Relaxed structures: R-3m CuInO2(01-12) on P42/mnm SnO2(100)

3 cells of CuInO2(01-12) on 4 of SnO2(100), with [2-1-10] along [001]; the film is strained by +4.0% and −2.9% in the plane and −1.3% along its normal. The learned potential PET-MAD placed the film on the substrate, for up to three pairs of terminations. DFT then relaxed up to 6 Å on each side of the interface, with the rest of the substrate held and the rest of the film rigid, and the same atoms of each slab alone.

The interface (27 Cu, 27 In, 118 O and 32 Sn atoms), relaxed in r2SCAN+rVV10:
204
Lattice="3.2048 0 0 0 19.0078 0 0 0 56" pbc="T T F"
O 3.204 1.725 6.871
O 3.204 6.477 6.871
O 3.204 11.229 6.871
O 3.204 15.981 6.871
Sn 1.601 2.321 7.905
Sn 1.601 7.073 7.905
Sn 1.601 11.825 7.905
Sn 1.601 16.577 7.905
O 0 3.425 8.764
O 0 8.177 8.764
O 0 12.929 8.764
O 0 17.681 8.764
O 1.601 0.973 9.422
O 1.601 5.725 9.422
O 1.601 10.477 9.422
O 1.601 15.229 9.422
Sn 3.203 0.005 10.307
Sn 3.203 4.757 10.307
Sn 3.203 9.509 10.307
Sn 3.203 14.261 10.307
O 1.601 3.822 11.215
O 1.601 8.574 11.215
O 1.601 13.326 11.215
O 1.601 18.078 11.215
O 0 1.451 11.766
O 0 6.203 11.766
O 0 10.955 11.766
O 0 15.707 11.766
Sn 1.602 2.376 12.679
Sn 1.602 7.128 12.679
Sn 1.602 11.88 12.679
Sn 1.602 16.632 12.679
O 0 3.3 13.602
O 0 8.052 13.602
O 0 12.803 13.602
O 0 17.555 13.602
O 1.602 0.923 14.131
O 1.602 5.676 14.131
O 1.602 10.427 14.131
O 1.602 15.179 14.131
Sn 0 0 15.055
Sn 0 4.752 15.055
Sn 0 9.504 15.055
Sn 0 14.256 15.055
O 1.602 3.828 15.978
O 1.602 8.58 15.978
O 1.602 13.332 15.978
O 1.602 18.084 15.978
O 0 1.452 16.507
O 0 6.204 16.507
O 0 10.956 16.507
O 0 15.708 16.507
Sn 1.602 2.376 17.431
Sn 1.602 7.128 17.431
Sn 1.602 11.88 17.431
Sn 1.602 16.632 17.431
O 0 3.3 18.354
O 0 8.052 18.354
O 0 12.803 18.354
O 0 17.555 18.354
O 1.602 0.923 18.883
O 1.602 5.676 18.883
O 1.602 10.427 18.883
O 1.602 15.179 18.883
Sn 0 0 19.807
Sn 0 4.752 19.807
Sn 0 9.504 19.807
Sn 0 14.256 19.807
O 1.609 3.812 20.719
O 1.598 8.582 20.659
O 1.605 18.075 20.733
O 1.599 13.325 20.757
O 3.201 6.212 21.205
O 0.021 1.419 21.313
O 3.189 10.929 21.311
O 0.004 15.688 21.309
Sn 1.586 7.182 22.08
Sn 1.631 2.387 22.176
Sn 1.609 16.611 22.216
Sn 1.585 11.844 22.272
O 3.175 8.077 22.976
O 0.039 3.344 23.068
O 0.01 17.623 23.063
O 3.189 12.812 23.165
O 1.669 5.761 23.501
O 1.531 10.351 23.735
O 1.628 1.084 23.786
O 1.602 15.258 23.801
Sn 0.09 4.854 24.402
Sn 3.094 9.303 24.612
Sn 0.025 19.001 24.552
Sn 3.2 14.231 24.699
O 1.71 4.154 25.405
O 1.438 8.179 25.386
O 1.627 18.083 25.395
O 1.595 13.28 25.571
O 3.153 10.479 26.21
O 0.019 15.635 26.4
Cu 0.82 6.86 26.536
In 1.569 11.522 26.999
O 0.166 2.663 27.206
In 1.629 16.871 27.158
Cu 0.088 0.918 27.324
In 1.778 3.943 27.503
O 0.226 5.529 27.698
Cu 0.014 14.313 27.758
O 0.031 18.179 27.788
O 3.191 12.489 28.031
O 1.627 10.384 29.246
O 1.651 16.583 29.382
O 1.751 4.024 29.648
In 0.136 5.474 29.912
Cu 1.669 8.645 29.863
Cu 1.644 14.81 29.894
In 0.056 17.965 29.934
In 0.03 11.63 29.954
Cu 1.716 2.226 30.157
O 1.669 0.384 30.439
O 1.723 6.859 30.43
O 1.642 13.078 30.508
O 0.077 5.023 32.07
O 0.077 11.359 32.07
O 0.077 17.695 32.07
In 1.68 0.07 32.613
Cu 0.078 3.239 32.615
In 1.68 6.406 32.613
Cu 0.078 9.575 32.615
In 1.68 12.742 32.613
Cu 0.078 15.911 32.615
O 0.079 1.454 33.158
O 0.079 7.79 33.158
O 0.079 14.126 33.158
O 1.68 5.952 34.749
O 1.68 12.288 34.749
O 1.68 18.624 34.749
In 0.078 1 35.292
Cu 1.68 4.168 35.294
In 0.078 7.335 35.292
Cu 1.68 10.504 35.294
In 0.078 13.671 35.292
Cu 1.68 16.84 35.294
O 1.681 2.384 35.836
O 1.681 8.72 35.836
O 1.681 15.056 35.836
O 0.077 0.546 37.428
O 0.077 6.882 37.428
O 0.077 13.218 37.428
In 1.68 1.929 37.971
Cu 0.078 5.098 37.973
In 1.68 8.265 37.971
Cu 0.078 11.434 37.973
In 1.68 14.601 37.971
Cu 0.078 17.77 37.973
O 0.079 3.313 38.515
O 0.079 9.649 38.515
O 0.079 15.985 38.515
O 1.68 1.475 40.107
O 1.68 7.811 40.107
O 1.68 14.147 40.107
In 0.078 2.858 40.65
In 0.078 9.194 40.65
In 0.078 15.53 40.65
Cu 1.68 6.027 40.652
Cu 1.68 12.363 40.652
Cu 1.68 18.699 40.652
O 1.681 4.243 41.194
O 1.681 10.579 41.194
O 1.681 16.914 41.194
O 0.077 2.404 42.786
O 0.077 8.74 42.786
O 0.077 15.076 42.786
Cu 0.078 0.621 43.331
In 1.68 3.788 43.328
Cu 0.078 6.957 43.331
In 1.68 10.123 43.328
Cu 0.078 13.292 43.331
In 1.68 16.459 43.328
O 0.079 5.172 43.873
O 0.079 11.508 43.873
O 0.079 17.844 43.873
O 1.68 3.415 45.481
O 1.68 9.751 45.481
O 1.68 16.087 45.481
Cu 1.682 1.623 45.907
Cu 1.682 7.959 45.907
Cu 1.682 14.295 45.907
In 0.078 4.78 46.02
In 0.078 11.116 46.02
In 0.078 17.452 46.02
O 1.682 6.185 46.415
O 1.682 12.521 46.415
O 1.682 18.857 46.415
O 0.078 4.575 48.233
O 0.078 10.911 48.233
O 0.078 17.247 48.233
Cu 0.079 2.735 48.592
In 1.681 6.078 48.57
Cu 0.079 9.07 48.592
In 1.681 12.414 48.57
Cu 0.079 15.406 48.592
In 1.681 18.75 48.57
O 0.08 0.96 49.096
O 0.08 7.296 49.096
O 0.08 13.632 49.096

The strained slab of R-3m CuInO2(01-12) alone (27 Cu, 27 In and 54 O atoms), relaxed in r2SCAN+rVV10:
108
Lattice="3.2048 0 0 0 19.0078 0 0 0 35.84" pbc="T T F"
O 0.081 2.817 6.801
O 0.081 9.153 6.801
O 0.081 15.489 6.801
Cu 0.081 1.038 7.286
In 1.683 4.033 7.329
Cu 0.081 7.374 7.286
In 1.683 10.369 7.328
Cu 0.081 13.71 7.286
In 1.683 16.705 7.328
O 0.081 5.54 7.646
O 0.081 11.876 7.646
O 0.081 18.212 7.646
O 1.683 3.952 9.475
O 1.683 10.288 9.475
O 1.683 16.624 9.475
In 0.081 5.355 9.869
In 0.081 11.691 9.869
In 0.081 18.027 9.869
Cu 1.684 2.18 9.992
Cu 1.684 8.516 9.991
Cu 1.684 14.852 9.992
O 1.683 0.384 10.401
O 1.683 6.72 10.401
O 1.683 13.056 10.401
O 0.081 4.968 12.015
O 0.081 11.304 12.015
O 0.081 17.64 12.015
In 1.683 0.016 12.558
Cu 0.081 3.184 12.561
In 1.683 6.351 12.558
Cu 0.081 9.521 12.561
In 1.683 12.687 12.558
Cu 0.081 15.856 12.561
O 0.082 1.4 13.103
O 0.082 7.736 13.103
O 0.082 14.072 13.103
O 1.683 5.898 14.694
O 1.683 12.234 14.694
O 1.683 18.57 14.694
In 0.081 0.945 15.237
Cu 1.683 4.114 15.239
In 0.081 7.281 15.237
Cu 1.683 10.45 15.239
In 0.081 13.617 15.237
Cu 1.683 16.786 15.239
O 1.684 2.329 15.782
O 1.684 8.665 15.782
O 1.684 15.001 15.782
O 0.081 0.491 17.373
O 0.081 6.827 17.373
O 0.081 13.163 17.373
In 1.683 1.874 17.916
Cu 0.081 5.043 17.918
In 1.683 8.21 17.916
Cu 0.081 11.379 17.918
In 1.683 14.546 17.916
Cu 0.081 17.715 17.918
O 0.082 3.259 18.46
O 0.082 9.595 18.46
O 0.082 15.931 18.46
O 1.683 1.42 20.052
O 1.683 7.756 20.052
O 1.683 14.092 20.052
In 0.081 2.804 20.595
Cu 1.683 5.973 20.597
In 0.081 9.139 20.595
Cu 1.683 12.308 20.597
In 0.081 15.476 20.595
Cu 1.683 18.644 20.597
O 1.684 4.188 21.139
O 1.684 10.524 21.139
O 1.684 16.86 21.139
O 0.081 2.35 22.731
O 0.081 8.686 22.731
O 0.081 15.022 22.731
Cu 0.081 0.566 23.276
In 1.683 3.733 23.273
Cu 0.081 6.902 23.276
In 1.683 10.069 23.273
Cu 0.081 13.238 23.276
In 1.683 16.405 23.273
O 0.082 5.117 23.818
O 0.082 11.453 23.818
O 0.082 17.789 23.818
O 1.683 3.361 25.426
O 1.683 9.697 25.426
O 1.683 16.032 25.426
Cu 1.685 1.569 25.853
Cu 1.685 7.905 25.853
Cu 1.685 14.241 25.853
In 0.081 4.726 25.965
In 0.081 11.062 25.965
In 0.081 17.398 25.965
O 1.685 6.13 26.36
O 1.685 12.466 26.36
O 1.685 18.802 26.36
O 0.081 4.52 28.178
O 0.081 10.856 28.178
O 0.081 17.192 28.178
Cu 0.082 2.68 28.537
In 1.684 6.023 28.515
Cu 0.082 9.016 28.537
In 1.684 12.359 28.515
Cu 0.082 15.352 28.537
In 1.684 18.695 28.515
O 0.083 0.905 29.041
O 0.083 7.241 29.041
O 0.083 13.577 29.041
